Relaxed structures: P42/n Zr3Si(100) on I4/m Hf5Te4(100)

2 cells of Zr3Si(100) on 3 of Hf5Te4(100), with [001] along [010]; the film is strained by +2.9% and −1.8% in the plane and −0.5% along its normal. The learned potential PET-MAD placed the film on the substrate, for up to three pairs of terminations. DFT then relaxed up to 6 Å on each side of the interface, with the rest of the substrate held and the rest of the film rigid, and the same atoms of each slab alone.

The interface (45 Hf, 24 Si, 36 Te and 72 Zr atoms), relaxed in r2SCAN+rVV10:
177
Lattice="0 10.664 0 -11.3203 0 0 0 0 46.08" pbc="T T F"
Te -7.546 0.591 6.814
Te -3.773 0.591 6.814
Te 0.001 0.591 6.814
Hf -9.435 9.455 8.06
Hf -5.661 9.455 8.06
Hf -1.888 9.455 8.06
Hf -9.434 1.829 8.643
Hf -5.661 1.829 8.643
Hf -1.887 1.829 8.643
Te -7.546 7.634 9.275
Te -3.773 7.634 9.275
Te 0.001 7.634 9.275
Hf -7.549 0.004 9.954
Hf -3.776 0.004 9.954
Hf -0.002 0.004 9.954
Te -7.547 3.125 10.4
Te -3.773 3.125 10.4
Te 0 3.125 10.4
Hf -9.433 8.607 11.302
Hf -5.659 8.607 11.302
Hf -1.886 8.607 11.302
Hf -9.432 1.445 11.909
Hf -5.659 1.445 11.909
Hf -1.885 1.445 11.909
Te -9.434 5.873 12.209
Te -5.66 5.873 12.209
Te -1.887 5.873 12.209
Te -7.547 10.116 12.937
Te -3.773 10.116 12.937
Te 0 10.116 12.937
Hf -7.547 3.924 13.205
Hf -3.773 3.924 13.205
Hf 0 3.924 13.205
Hf -7.547 7.357 13.822
Hf -3.773 7.357 13.822
Hf 0 7.357 13.822
Te -9.434 2.293 14.682
Te -5.66 2.293 14.682
Te -1.887 2.293 14.682
Hf -9.434 5.332 15.23
Hf -5.66 5.332 15.23
Hf -1.887 5.332 15.23
Te -9.434 8.371 15.778
Te -5.66 8.371 15.778
Te -1.887 8.371 15.778
Hf -7.547 3.307 16.638
Hf -3.773 3.307 16.638
Hf 0 3.307 16.638
Hf -7.547 6.74 17.255
Hf -3.773 6.74 17.255
Hf 0 6.74 17.255
Te -7.547 0.548 17.523
Te -3.773 0.548 17.523
Te 0 0.548 17.523
Te -9.428 4.812 18.213
Te -5.647 4.764 18.252
Te -1.898 4.798 18.25
Hf -9.396 9.182 18.512
Hf -5.707 9.199 18.495
Hf -1.918 9.225 18.583
Hf -9.234 2.093 19.199
Hf -1.915 2.072 19.152
Hf -5.798 2.006 19.304
Te -7.518 7.48 20.071
Te -3.918 7.615 20.088
Te -11.274 7.665 20.1
Hf -3.873 0.007 20.508
Hf -11.206 0.065 20.452
Hf -7.639 10.425 20.638
Te -11.22 3.429 20.86
Te -3.785 3.092 21.266
Te -7.469 3.709 21.252
Hf -1.969 8.766 21.898
Hf -9.348 1.688 22.358
Hf -6.063 1.445 22.522
Hf -1.427 1.753 22.5
Hf -5.588 6.063 22.457
Hf -9.442 6.884 22.454
Te -6.157 8.976 22.982
Te -11.176 10.261 23.293
Te -3.539 0.112 23.351
Zr -0.047 4.674 23.479
Si -2.959 5.856 23.514
Zr -8.28 4.085 24.12
Zr -8.638 9.438 24.209
Zr -0.796 7.716 24.298
Zr -3.803 3.102 24.354
Si -7.501 6.615 24.379
Si -7.763 1.342 24.539
Zr -3.683 8.124 24.801
Si -1.295 2.792 24.909
Zr -10.303 1.616 25.336
Zr -5.186 5.479 25.349
Zr -5.497 0.095 25.408
Zr -9.952 6.821 25.528
Zr -1.861 0.134 25.729
Zr -1.862 5.419 25.987
Si -10.397 4.249 26.127
Zr -6.399 2.815 26.341
Si -10.592 9.559 26.272
Zr -6.48 8.17 26.373
Zr -8.129 0.189 27.099
Zr -7.867 5.502 27.053
Si -3.868 3.965 27.184
Si -3.885 9.359 27.197
Zr -1.274 8.167 27.406
Zr -1.107 2.852 27.556
Zr -4.058 1.404 27.953
Zr -4.101 6.729 27.971
Zr -9.068 2.988 28.267
Zr -9.065 8.311 28.314
Zr -11.216 5.579 28.534
Zr -11.283 0.284 28.555
Si -6.69 1.684 28.978
Si -6.69 7.016 28.978
Zr -5.915 4.307 29.134
Zr -5.915 9.639 29.134
Zr -2.834 4.301 29.752
Zr -2.834 9.633 29.752
Si -2.041 1.69 29.909
Si -2.041 7.022 29.909
Zr -8.817 0.321 30.333
Zr -8.817 5.653 30.333
Zr -10.963 2.976 30.616
Zr -10.963 8.308 30.616
Zr -4.673 1.373 30.943
Zr -4.673 6.705 30.943
Zr -7.562 2.864 31.417
Zr -7.562 8.196 31.417
Si -4.846 3.991 31.692
Si -4.846 9.323 31.692
Zr -0.715 0.201 31.815
Zr -0.715 5.533 31.815
Zr -2.362 2.786 32.549
Zr -2.362 8.118 32.549
Si -9.547 4.324 32.666
Si -9.547 9.656 32.666
Zr -6.828 0.118 32.948
Zr -6.828 5.45 32.948
Zr -9.721 1.61 33.42
Zr -9.721 6.942 33.42
Zr -3.426 0.013 33.746
Zr -3.426 5.345 33.746
Zr -5.574 2.667 34.025
Zr -5.574 7.999 34.025
Si -1.033 1.288 34.452
Si -1.033 6.621 34.452
Zr -0.259 4.013 34.59
Zr -0.259 9.346 34.59
Zr -8.47 4.023 35.251
Zr -8.47 9.355 35.251
Si -7.681 1.314 35.396
Si -7.681 6.646 35.396
Zr -3.16 2.605 35.843
Zr -3.16 7.937 35.843
Zr -5.276 0.065 36.084
Zr -5.276 5.397 36.084
Zr -10.334 1.602 36.396
Zr -10.334 6.934 36.396
Zr -1.855 0.152 36.979
Zr -1.855 5.484 36.979
Si -10.492 4.314 37.13
Si -10.492 9.646 37.13
Zr -6.339 2.819 37.333
Zr -6.339 8.151 37.333
Zr -8.011 0.215 38.044
Zr -8.011 5.547 38.044
Si -3.885 3.934 38.164
Si -3.885 9.266 38.164
Zr -1.218 2.887 38.39
Zr -1.218 8.219 38.39
Zr -4.124 1.314 38.71
Zr -4.124 6.646 38.71
Zr -9.211 2.871 39.057
Zr -9.211 8.203 39.057
Zr -10.935 0.464 39.294
Zr -10.935 5.795 39.294

The strained slab of P42/n Zr3Si(100) alone (24 Si and 72 Zr atoms), relaxed in r2SCAN+rVV10:
96
Lattice="0 10.664 0 -11.3203 0 0 0 0 28.8" pbc="T T F"
Si -1.094 1.548 6.841
Zr -0.374 4.125 6.776
Si -1.094 6.88 6.841
Zr -0.374 9.457 6.777
Zr -8.482 4.018 7.237
Zr -8.482 9.35 7.237
Si -7.681 1.264 7.284
Si -7.681 6.596 7.284
Zr -3.345 2.66 7.831
Zr -3.345 7.992 7.831
Zr -5.341 0.055 8.168
Zr -5.341 5.387 8.168
Zr -10.178 1.541 8.303
Zr -10.178 6.873 8.303
Zr -1.937 0.051 8.954
Zr -1.937 5.383 8.954
Si -10.475 4.258 9.122
Si -10.475 9.59 9.122
Zr -6.415 2.763 9.199
Zr -6.415 8.095 9.199
Zr -7.98 0.144 9.971
Zr -7.98 5.476 9.971
Si -3.937 3.936 10.123
Si -3.937 9.268 10.123
Zr -1.192 2.784 10.25
Zr -1.192 8.116 10.25
Zr -4.085 1.321 10.834
Zr -4.085 6.654 10.834
Zr -9.084 2.934 11.167
Zr -9.084 8.266 11.167
Zr -11.231 0.281 11.451
Zr -11.231 5.614 11.451
Si -6.69 1.645 11.87
Si -6.69 6.977 11.87
Zr -5.915 4.269 12.025
Zr -5.915 9.601 12.025
Zr -2.835 4.262 12.644
Zr -2.835 9.594 12.644
Si -2.042 1.652 12.8
Si -2.042 6.984 12.8
Zr -8.818 0.283 13.225
Zr -8.818 5.615 13.225
Zr -10.964 2.938 13.507
Zr -10.964 8.27 13.507
Zr -4.673 1.334 13.834
Zr -4.673 6.666 13.834
Zr -7.563 2.825 14.309
Zr -7.563 8.157 14.309
Si -4.847 3.953 14.584
Si -4.847 9.285 14.584
Zr -0.716 0.163 14.707
Zr -0.716 5.495 14.707
Zr -2.362 2.747 15.44
Zr -2.362 8.079 15.44
Si -9.547 4.286 15.558
Si -9.547 9.618 15.558
Zr -6.828 0.08 15.84
Zr -6.828 5.412 15.84
Zr -9.721 1.572 16.311
Zr -9.721 6.904 16.311
Zr -3.427 5.306 16.637
Zr -3.427 10.638 16.637
Zr -5.574 2.629 16.916
Zr -5.574 7.961 16.916
Si -1.033 1.25 17.343
Si -1.033 6.582 17.343
Zr -0.26 3.975 17.482
Zr -0.26 9.307 17.482
Zr -8.47 3.985 18.142
Zr -8.47 9.317 18.142
Si -7.682 1.276 18.288
Si -7.682 6.608 18.288
Zr -3.161 2.567 18.735
Zr -3.161 7.899 18.735
Zr -5.277 0.026 18.975
Zr -5.277 5.358 18.975
Zr -10.334 1.563 19.288
Zr -10.334 6.895 19.288
Zr -1.856 0.114 19.87
Zr -1.856 5.446 19.87
Si -10.493 4.276 20.021
Si -10.493 9.607 20.021
Zr -6.34 2.78 20.225
Zr -6.34 8.112 20.225
Zr -8.011 0.176 20.935
Zr -8.011 5.508 20.935
Si -3.886 3.895 21.055
Si -3.886 9.227 21.055
Zr -1.218 2.848 21.282
Zr -1.218 8.18 21.282
Zr -4.125 1.275 21.602
Zr -4.125 6.607 21.602
Zr -9.211 2.832 21.948
Zr -9.211 8.164 21.948
Zr -10.935 0.425 22.186
Zr -10.935 5.757 22.186

The interface (45 Hf, 24 Si, 36 Te and 72 Zr atoms), relaxed in r2SCAN+rVV10:
177
Lattice="0 10.664 0 -11.3203 0 0 0 0 46.08" pbc="T T F"
Te -7.546 0.591 6.587
Te -3.773 0.591 6.587
Te 0.001 0.591 6.587
Hf -9.435 9.455 7.833
Hf -5.661 9.455 7.833
Hf -1.888 9.455 7.833
Hf -9.434 1.829 8.416
Hf -5.661 1.829 8.416
Hf -1.887 1.829 8.416
Te -7.546 7.634 9.048
Te -3.773 7.634 9.048
Te 0.001 7.634 9.048
Hf -7.549 0.004 9.728
Hf -3.776 0.004 9.728
Hf -0.002 0.004 9.728
Te -7.547 3.125 10.174
Te -3.773 3.125 10.174
Te 0 3.125 10.174
Hf -9.433 8.607 11.076
Hf -5.659 8.607 11.076
Hf -1.886 8.607 11.076
Hf -9.432 1.445 11.683
Hf -5.659 1.445 11.683
Hf -1.885 1.445 11.683
Te -9.434 5.873 11.983
Te -5.66 5.873 11.983
Te -1.887 5.873 11.983
Te -7.547 10.116 12.71
Te -3.773 10.116 12.71
Te 0 10.116 12.71
Hf -7.547 3.924 12.978
Hf -3.773 3.924 12.978
Hf 0 3.924 12.978
Hf -7.547 7.357 13.595
Hf -3.773 7.357 13.595
Hf 0 7.357 13.595
Te -9.434 2.293 14.455
Te -5.66 2.293 14.455
Te -1.887 2.293 14.455
Hf -9.434 5.332 15.003
Hf -5.66 5.332 15.003
Hf -1.887 5.332 15.003
Te -9.434 8.371 15.551
Te -5.66 8.371 15.551
Te -1.887 8.371 15.551
Hf -7.547 3.307 16.411
Hf -3.773 3.307 16.411
Hf 0 3.307 16.411
Hf -7.547 6.74 17.028
Hf -3.773 6.74 17.028
Hf 0 6.74 17.028
Te -7.547 0.548 17.296
Te -3.773 0.548 17.296
Te 0 0.548 17.296
Te -9.427 4.795 18.011
Te -5.644 4.768 18.047
Te -1.902 4.795 18.028
Hf -5.603 9.233 18.301
Hf -1.87 9.209 18.34
Hf -9.475 9.26 18.308
Hf -1.952 2.044 18.882
Hf -9.436 2.087 18.917
Hf -5.603 1.99 18.986
Te -7.54 7.608 19.693
Te -11.255 7.517 19.81
Te -3.783 7.652 19.963
Hf -0.081 10.66 20.305
Hf -7.627 0.049 20.351
Hf -3.678 0 20.358
Te -0.122 3.243 20.751
Te -7.4 3.247 20.889
Hf -9.398 8.508 21.821
Hf -1.587 8.473 21.856
Hf -9.508 1.668 22.116
Hf -1.695 1.562 22.428
Te -6.545 9.171 22.363
Hf -5.909 1.362 22.672
Te -3.483 4.178 22.902
Hf -5.896 6.379 22.917
Te -3.532 10.005 23.165
Te -11.172 10.255 23.256
Zr -8.562 5.147 23.857
Si -7.918 2.539 24.206
Si -8.052 7.754 24.245
Zr -8.442 10.502 24.175
Zr -3.383 6.853 24.601
Zr -10.716 7.65 24.734
Zr -3.582 1.688 24.826
Zr -10.617 2.19 24.939
Zr -5.614 3.951 24.927
Zr -5.528 9.233 25.077
Zr -1.898 4.018 25.461
Zr -1.889 9.395 25.493
Si -10.616 4.949 25.727
Zr -6.437 6.458 25.954
Zr -6.455 1.218 26.07
Si -10.548 10.248 26.067
Zr -8.218 3.702 26.764
Si -3.937 5.338 26.828
Zr -8.168 8.969 26.79
Si -3.953 10.651 26.905
Zr -1.262 6.495 27.035
Zr -1.257 1.169 27.134
Zr -4.121 2.625 27.616
Zr -4.089 7.935 27.596
Zr -9.16 6.261 27.841
Zr -9.139 0.959 27.957
Zr -0.021 3.704 28.164
Zr -0.039 8.919 28.237
Si -6.752 7.562 28.644
Si -6.778 2.262 28.674
Zr -5.994 4.966 28.773
Zr -6.017 10.291 28.8
Zr -2.906 4.986 29.418
Zr -2.906 10.318 29.418
Si -2.114 2.264 29.575
Si -2.114 7.596 29.575
Zr -8.889 3.633 29.999
Zr -8.889 8.965 29.999
Zr -11.035 0.978 30.281
Zr -11.035 6.31 30.281
Zr -4.745 2.582 30.609
Zr -4.745 7.914 30.609
Zr -7.635 1.091 31.083
Zr -7.635 6.423 31.083
Si -4.918 5.295 31.358
Si -4.918 10.627 31.358
Zr -0.787 3.753 31.481
Zr -0.787 9.085 31.481
Zr -2.434 1.168 32.214
Zr -2.434 6.5 32.214
Si -9.619 4.962 32.332
Si -9.619 10.294 32.332
Zr -6.9 3.836 32.614
Zr -6.9 9.168 32.614
Zr -9.793 2.344 33.086
Zr -9.793 7.676 33.086
Zr -3.498 3.942 33.411
Zr -3.498 9.274 33.411
Zr -5.646 1.287 33.691
Zr -5.646 6.619 33.691
Si -1.105 2.659 34.119
Si -1.105 7.991 34.119
Zr -0.309 5.268 34.273
Zr -0.309 10.6 34.273
Zr -8.555 5.282 34.888
Zr -8.555 10.614 34.888
Si -7.755 2.671 35.027
Si -7.755 8.003 35.027
Zr -3.226 1.287 35.538
Zr -3.226 6.619 35.538
Zr -5.349 3.909 35.784
Zr -5.349 9.241 35.784
Zr -10.389 2.338 36.091
Zr -10.389 7.67 36.091
Zr -1.912 3.771 36.633
Zr -1.912 9.103 36.633
Si -10.568 4.966 36.815
Si -10.568 10.298 36.815
Zr -6.437 1.178 36.932
Zr -6.437 6.51 36.932
Zr -8.101 3.769 37.688
Zr -8.101 9.101 37.688
Si -3.954 5.277 37.852
Si -3.954 10.609 37.852
Zr -1.274 0.998 38.1
Zr -1.274 6.33 38.1
Zr -4.116 2.574 38.539
Zr -4.116 7.906 38.539
Zr -9.117 1.043 38.758
Zr -9.117 6.375 38.758
Zr -11.111 3.512 38.966
Zr -11.111 8.844 38.966
Si -6.689 2.306 39.569
Zr -6.006 5.053 39.557
Si -6.689 7.638 39.569
Zr -6.006 10.384 39.557

The strained slab of P42/n Zr3Si(100) alone (24 Si and 72 Zr atoms), relaxed in r2SCAN+rVV10:
96
Lattice="0 10.664 0 -11.3203 0 0 0 0 28.8" pbc="T T F"
Si -7.804 2.644 6.643
Zr -8.467 5.258 6.635
Si -7.804 7.976 6.643
Zr -8.467 10.59 6.635
Zr -3.427 1.505 7.311
Zr -3.429 6.837 7.31
Zr -5.385 3.925 7.463
Zr -5.385 9.257 7.463
Zr -10.355 2.373 7.704
Zr -10.354 7.705 7.704
Zr -1.94 3.968 8.181
Zr -1.94 9.3 8.18
Si -10.556 5.034 8.354
Si -10.556 10.366 8.354
Zr -6.439 1.215 8.554
Zr -6.439 6.547 8.554
Zr -8.043 3.809 9.3
Zr -8.043 9.141 9.3
Si -3.96 0.016 9.45
Si -3.96 5.348 9.45
Zr -1.265 1.197 9.613
Zr -1.266 6.529 9.612
Zr -4.124 2.644 10.152
Zr -4.123 7.976 10.152
Zr -9.152 1.076 10.45
Zr -9.152 6.408 10.451
Zr -11.298 3.669 10.694
Zr -11.298 9.001 10.694
Si -6.744 2.324 11.211
Si -6.744 7.656 11.211
Zr -5.976 5.042 11.36
Zr -5.976 10.374 11.36
Zr -2.881 5.041 11.97
Zr -2.881 10.373 11.97
Si -2.088 2.319 12.126
Si -2.088 7.651 12.126
Zr -8.864 3.688 12.551
Zr -8.864 9.02 12.551
Zr -11.01 1.033 12.834
Zr -11.01 6.365 12.834
Zr -4.72 2.637 13.161
Zr -4.72 7.969 13.161
Zr -7.609 1.146 13.635
Zr -7.609 6.478 13.635
Si -4.893 0.018 13.91
Si -4.893 5.35 13.91
Zr -0.762 3.808 14.033
Zr -0.762 9.14 14.033
Zr -2.409 1.224 14.766
Zr -2.409 6.556 14.766
Si -9.594 5.017 14.884
Si -9.594 10.349 14.884
Zr -6.874 3.891 15.166
Zr -6.874 9.223 15.166
Zr -9.768 2.399 15.638
Zr -9.768 7.731 15.638
Zr -3.473 3.997 15.963
Zr -3.473 9.329 15.963
Zr -5.621 1.342 16.242
Zr -5.621 6.674 16.242
Si -1.079 2.714 16.671
Si -1.079 8.046 16.671
Zr -0.284 5.323 16.825
Zr -0.284 10.655 16.825
Zr -8.53 0.005 17.44
Zr -8.53 5.337 17.44
Si -7.73 2.727 17.579
Si -7.73 8.059 17.579
Zr -3.201 1.342 18.09
Zr -3.201 6.674 18.09
Zr -5.324 3.964 18.336
Zr -5.324 9.296 18.336
Zr -10.364 2.394 18.643
Zr -10.364 7.726 18.643
Zr -1.887 3.827 19.185
Zr -1.887 9.159 19.185
Si -10.543 5.021 19.367
Si -10.543 10.353 19.367
Zr -6.412 1.233 19.484
Zr -6.412 6.565 19.484
Zr -8.076 3.824 20.24
Zr -8.076 9.156 20.24
Si -3.929 0 20.404
Si -3.929 5.332 20.404
Zr -1.249 1.053 20.652
Zr -1.249 6.385 20.652
Zr -4.091 2.629 21.091
Zr -4.091 7.961 21.091
Zr -9.092 1.098 21.309
Zr -9.092 6.43 21.309
Zr -11.085 3.567 21.517
Zr -11.085 8.899 21.517
Si -6.664 2.361 22.121
Zr -5.981 5.108 22.109
Si -6.664 7.694 22.121
Zr -5.981 10.44 22.109

The interface (45 Hf, 24 Si, 36 Te and 72 Zr atoms), relaxed in r2SCAN+rVV10:
177
Lattice="0 10.664 0 -11.3203 0 0 0 0 48" pbc="T T F"
Te -7.546 0.591 7.389
Te -3.773 0.591 7.389
Te 0.001 0.591 7.389
Hf -9.435 9.455 8.635
Hf -5.661 9.455 8.635
Hf -1.888 9.455 8.635
Hf -9.434 1.829 9.219
Hf -5.661 1.829 9.219
Hf -1.887 1.829 9.219
Te -7.546 7.634 9.85
Te -3.773 7.634 9.85
Te 0.001 7.634 9.85
Hf -7.549 0.004 10.53
Hf -3.776 0.004 10.53
Hf -0.002 0.004 10.53
Te -7.547 3.125 10.976
Te -3.773 3.125 10.976
Te 0 3.125 10.976
Hf -9.433 8.607 11.878
Hf -5.659 8.607 11.878
Hf -1.886 8.607 11.878
Hf -9.432 1.445 12.485
Hf -5.659 1.445 12.485
Hf -1.885 1.445 12.485
Te -9.434 5.873 12.785
Te -5.66 5.873 12.785
Te -1.887 5.873 12.785
Te -7.547 10.116 13.512
Te -3.773 10.116 13.512
Te 0 10.116 13.512
Hf -7.547 3.924 13.78
Hf -3.773 3.924 13.78
Hf 0 3.924 13.78
Hf -7.547 7.357 14.397
Hf -3.773 7.357 14.397
Hf 0 7.357 14.397
Te -9.434 2.293 15.257
Te -5.66 2.293 15.257
Te -1.887 2.293 15.257
Hf -9.434 5.332 15.805
Hf -5.66 5.332 15.805
Hf -1.887 5.332 15.805
Te -9.434 8.371 16.354
Te -5.66 8.371 16.354
Te -1.887 8.371 16.354
Hf -7.547 3.307 17.213
Hf -3.773 3.307 17.213
Hf 0 3.307 17.213
Hf -7.547 6.74 17.83
Hf -3.773 6.74 17.83
Hf 0 6.74 17.83
Te -7.547 0.548 18.098
Te -3.773 0.548 18.098
Te 0 0.548 18.098
Te -9.437 4.77 18.843
Te -5.666 4.806 18.797
Te -1.876 4.779 18.827
Hf -9.387 9.233 19.113
Hf -1.921 9.245 19.106
Hf -5.63 9.206 19.164
Hf -5.639 2.079 19.66
Hf -9.457 2.036 19.768
Hf -1.909 2.072 19.785
Te -11.317 7.566 20.509
Te -3.703 7.476 20.596
Te -7.572 7.553 20.689
Hf -0.054 0.043 21.062
Hf -7.42 10.65 21.062
Hf -3.797 0.036 21.181
Te -7.466 3.07 21.674
Te -3.91 3.214 21.671
Te -0.053 3.111 22.021
Hf -5.474 8.527 22.477
Hf -1.78 8.605 22.462
Hf -9.696 8.59 22.582
Hf -9.236 1.385 23.064
Hf -2.303 1.669 23.342
Hf -5.615 1.494 23.432
Te -7.456 9.912 23.787
Te -0.186 10.46 23.862
Te -3.608 9.956 24.146
Zr -9.81 4.95 24.906
Zr -0.077 2.454 25.227
Zr -0.111 7.754 25.195
Zr -5.446 4.066 25.467
Zr -8.287 7.58 25.64
Zr -9.436 10.265 25.62
Zr -8.223 2.387 25.992
Zr -5.662 9.503 25.953
Zr -1.53 5.117 26.175
Si -5.644 6.775 26.151
Si -5.579 1.513 26.255
Zr -1.619 10.495 26.372
Zr -3.018 2.544 26.743
Zr -3.09 7.842 26.815
Si -10.304 6.308 27.18
Si -10.435 1.087 27.442
Zr -7.632 5.221 27.396
Zr -7.518 0.084 27.855
Zr -10.533 3.764 27.947
Zr -10.518 9.011 27.993
Zr -4.236 5.356 28.191
Zr -4.169 0.129 28.389
Zr -6.391 2.811 28.531
Zr -6.531 7.976 28.577
Si -1.867 4.022 28.89
Si -1.886 9.32 28.939
Zr -1.088 6.622 29.061
Zr -1.176 1.32 29.179
Zr -9.331 6.629 29.787
Zr -9.324 1.338 29.886
Si -8.539 4.043 29.91
Si -8.564 9.346 29.993
Zr -3.999 2.644 30.341
Zr -3.999 7.976 30.341
Zr -6.145 5.298 30.624
Zr -6.145 10.63 30.624
Zr -11.175 3.695 30.951
Zr -11.175 9.027 30.951
Zr -2.744 5.186 31.426
Zr -2.744 10.518 31.426
Si -0.028 0.982 31.701
Si -0.028 6.314 31.701
Zr -7.218 2.523 31.823
Zr -7.218 7.855 31.823
Zr -8.864 5.108 32.557
Zr -8.864 10.44 32.557
Si -4.729 1.315 32.675
Si -4.729 6.647 32.675
Zr -2.01 2.441 32.956
Zr -2.01 7.773 32.956
Zr -4.903 3.932 33.428
Zr -4.903 9.264 33.428
Zr -9.929 2.335 33.754
Zr -9.929 7.667 33.754
Zr -0.756 4.989 34.033
Zr -0.756 10.321 34.033
Si -7.535 3.617 34.462
Si -7.535 8.949 34.462
Zr -6.74 1.009 34.615
Zr -6.74 6.341 34.615
Zr -3.662 1.005 35.234
Zr -3.662 6.337 35.234
Si -2.884 3.626 35.391
Si -2.884 8.958 35.391
Zr -9.666 5.016 35.801
Zr -9.666 10.348 35.801
Zr -0.479 2.363 36.101
Zr -0.479 7.695 36.101
Zr -5.502 3.925 36.438
Zr -5.502 9.257 36.438
Zr -8.375 2.481 36.952
Zr -8.375 7.813 36.952
Si -5.655 1.307 37.155
Si -5.655 6.639 37.155
Zr -1.579 5.142 37.296
Zr -1.579 10.474 37.296
Si -10.393 1.031 38.149
Zr -3.192 2.523 38.057
Si -10.393 6.363 38.149
Zr -3.192 7.855 38.057
Zr -7.671 5.226 38.369
Zr -7.671 10.558 38.369
Zr -10.616 3.755 39.006
Zr -10.616 9.087 39.006
Zr -4.229 5.233 39.087
Zr -4.229 10.565 39.087
Zr -6.338 2.641 39.39
Zr -6.338 7.973 39.39
Si -1.873 4.024 39.931
Si -1.873 9.356 39.931
Zr -1.06 1.258 39.987
Zr -1.06 6.59 39.987
Zr -9.216 1.239 40.557
Si -8.447 3.864 40.648
Zr -9.216 6.571 40.557
Si -8.447 9.196 40.648

The strained slab of P42/n Zr3Si(100) alone (24 Si and 72 Zr atoms), relaxed in r2SCAN+rVV10:
96
Lattice="0 10.664 0 -11.3203 0 0 0 0 28.8" pbc="T T F"
Zr -9.902 4.865 6.646
Zr -9.902 10.197 6.646
Zr -0.405 2.421 6.899
Zr -0.405 7.753 6.899
Zr -5.394 4.067 7.205
Zr -5.394 9.399 7.205
Zr -8.338 2.447 7.535
Zr -8.338 7.779 7.535
Si -5.679 1.433 7.721
Si -5.679 6.765 7.721
Zr -1.578 5.114 7.858
Zr -1.578 10.447 7.858
Zr -3.161 2.488 8.539
Zr -3.161 7.82 8.539
Si -10.376 1.004 8.812
Si -10.376 6.336 8.812
Zr -7.667 5.212 8.957
Zr -7.667 10.544 8.957
Zr -10.55 3.714 9.501
Zr -10.55 9.046 9.501
Zr -4.264 5.304 9.831
Zr -4.264 10.636 9.831
Zr -6.424 2.742 10.068
Zr -6.424 8.074 10.068
Si -1.865 4 10.506
Si -1.865 9.332 10.506
Zr -1.103 1.286 10.666
Zr -1.103 6.618 10.666
Zr -9.302 1.325 11.329
Zr -9.302 6.657 11.329
Si -8.532 4.043 11.458
Si -8.532 9.375 11.458
Zr -3.989 2.655 11.881
Zr -3.989 7.987 11.881
Zr -6.135 5.31 12.164
Zr -6.135 10.642 12.164
Zr -11.165 3.707 12.491
Zr -11.165 9.039 12.491
Zr -2.734 5.197 12.965
Zr -2.734 10.53 12.965
Si -0.018 0.993 13.24
Si -0.018 6.325 13.24
Zr -7.207 2.535 13.363
Zr -7.207 7.867 13.363
Zr -8.854 5.12 14.097
Zr -8.854 10.452 14.097
Si -4.718 1.326 14.214
Si -4.718 6.658 14.214
Zr -1.999 2.452 14.496
Zr -1.999 7.784 14.496
Zr -4.892 3.944 14.968
Zr -4.892 9.276 14.968
Zr -9.918 2.346 15.294
Zr -9.918 7.679 15.294
Zr -0.745 5.001 15.573
Zr -0.745 10.333 15.573
Si -7.524 3.629 16.001
Si -7.524 8.961 16.001
Zr -6.729 1.02 16.155
Zr -6.729 6.352 16.155
Zr -3.651 1.016 16.774
Zr -3.651 6.348 16.774
Si -2.873 3.638 16.931
Si -2.873 8.97 16.931
Zr -9.655 5.027 17.341
Zr -9.655 10.359 17.341
Zr -0.469 2.375 17.641
Zr -0.469 7.707 17.641
Zr -5.491 3.936 17.978
Zr -5.491 9.268 17.978
Zr -8.365 2.493 18.491
Zr -8.365 7.825 18.491
Si -5.645 1.318 18.695
Si -5.645 6.65 18.695
Zr -1.569 5.153 18.836
Zr -1.569 10.485 18.836
Zr -3.181 2.534 19.597
Zr -3.181 7.866 19.597
Si -10.383 1.043 19.688
Si -10.383 6.375 19.688
Zr -7.661 5.238 19.909
Zr -7.661 10.57 19.909
Zr -10.605 3.767 20.545
Zr -10.605 9.099 20.545
Zr -4.218 5.245 20.627
Zr -4.218 10.577 20.627
Zr -6.328 2.653 20.929
Zr -6.328 7.985 20.929
Zr -1.05 1.269 21.527
Si -1.863 4.036 21.47
Zr -1.05 6.601 21.527
Si -1.863 9.368 21.47
Zr -9.205 1.25 22.097
Zr -9.205 6.582 22.097
Si -8.436 3.875 22.188
Si -8.436 9.207 22.188
